Relaxed structures: MoSeTe on PtSeS

In the stack, the two sheets are strained by up to about 3% to share a cell.

The stack (Mo13Pt12S12Se25Te13), relaxed in r2SCAN+rVV10:
75
Lattice="12.4186 0 0 -6.2093 10.7549 0 0 0 23.6446" pbc="T T F"
Se 4.139 -0.001 6.988
Se 10.347 0 6.988
Se 1.036 1.793 6.989
Se 7.244 1.793 6.988
Se -2.069 3.585 6.988
Se 4.14 3.584 6.989
Se 1.035 5.378 6.988
Se 7.244 5.377 6.989
Se -2.069 7.17 6.987
Se 4.139 7.171 6.988
Se -5.174 8.961 6.988
Se 1.035 8.962 6.987
Pt 0 -0.001 8.354
Pt 6.209 0 8.355
Pt 3.105 1.793 8.354
Pt 9.313 1.793 8.354
Pt 0.001 3.586 8.353
Pt 6.209 3.585 8.357
Pt -3.105 5.377 8.355
Pt 3.106 5.378 8.355
Pt 0 7.17 8.354
Pt 6.209 7.169 8.356
Pt -3.105 8.961 8.354
Pt 3.105 8.962 8.354
S 8.276 0.003 9.587
S -1.034 1.795 9.579
S 5.177 1.79 9.59
S 2.075 3.583 9.585
S 8.281 3.59 9.589
S -1.031 5.381 9.588
S 5.173 5.377 9.592
S 2.069 7.17 9.59
S 8.278 7.169 9.59
S -1.035 8.961 9.591
S 5.169 8.962 9.585
S -4.14 10.75 9.583
Te 2.221 0.727 13.197
Te 11.295 1.546 13.202
Te 7.951 2.373 13.191
Te 4.607 3.207 13.189
Te 1.261 4.033 13.195
Te -2.083 4.855 13.192
Te 6.997 5.684 13.188
Te 3.655 6.513 13.189
Te 0.309 7.339 13.188
Te -3.032 8.169 13.19
Te 6.047 8.994 13.195
Te 2.702 9.818 13.193
Te -0.645 10.65 13.189
Mo 0.311 0.17 15.041
Mo 9.384 0.996 15.04
Mo 6.041 1.824 15.037
Mo 2.698 2.654 15.039
Mo -0.646 3.48 15.04
Mo 8.429 4.306 15.038
Mo 5.087 5.134 15.037
Mo 1.743 5.962 15.037
Mo -1.601 6.788 15.037
Mo 7.476 7.615 15.038
Mo 4.132 8.442 15.038
Mo 0.788 9.27 15.036
Mo -2.555 10.098 15.038
Se 2.221 0.722 16.639
Se 11.296 1.548 16.638
Se 7.952 2.376 16.637
Se 4.609 3.203 16.637
Se 1.265 4.031 16.638
Se -2.078 4.858 16.638
Se 6.997 5.685 16.637
Se 3.653 6.513 16.638
Se 0.31 7.34 16.638
Se -3.033 8.168 16.638
Se 6.042 8.995 16.639
Se 2.698 9.821 16.638
Se -0.646 10.648 16.638
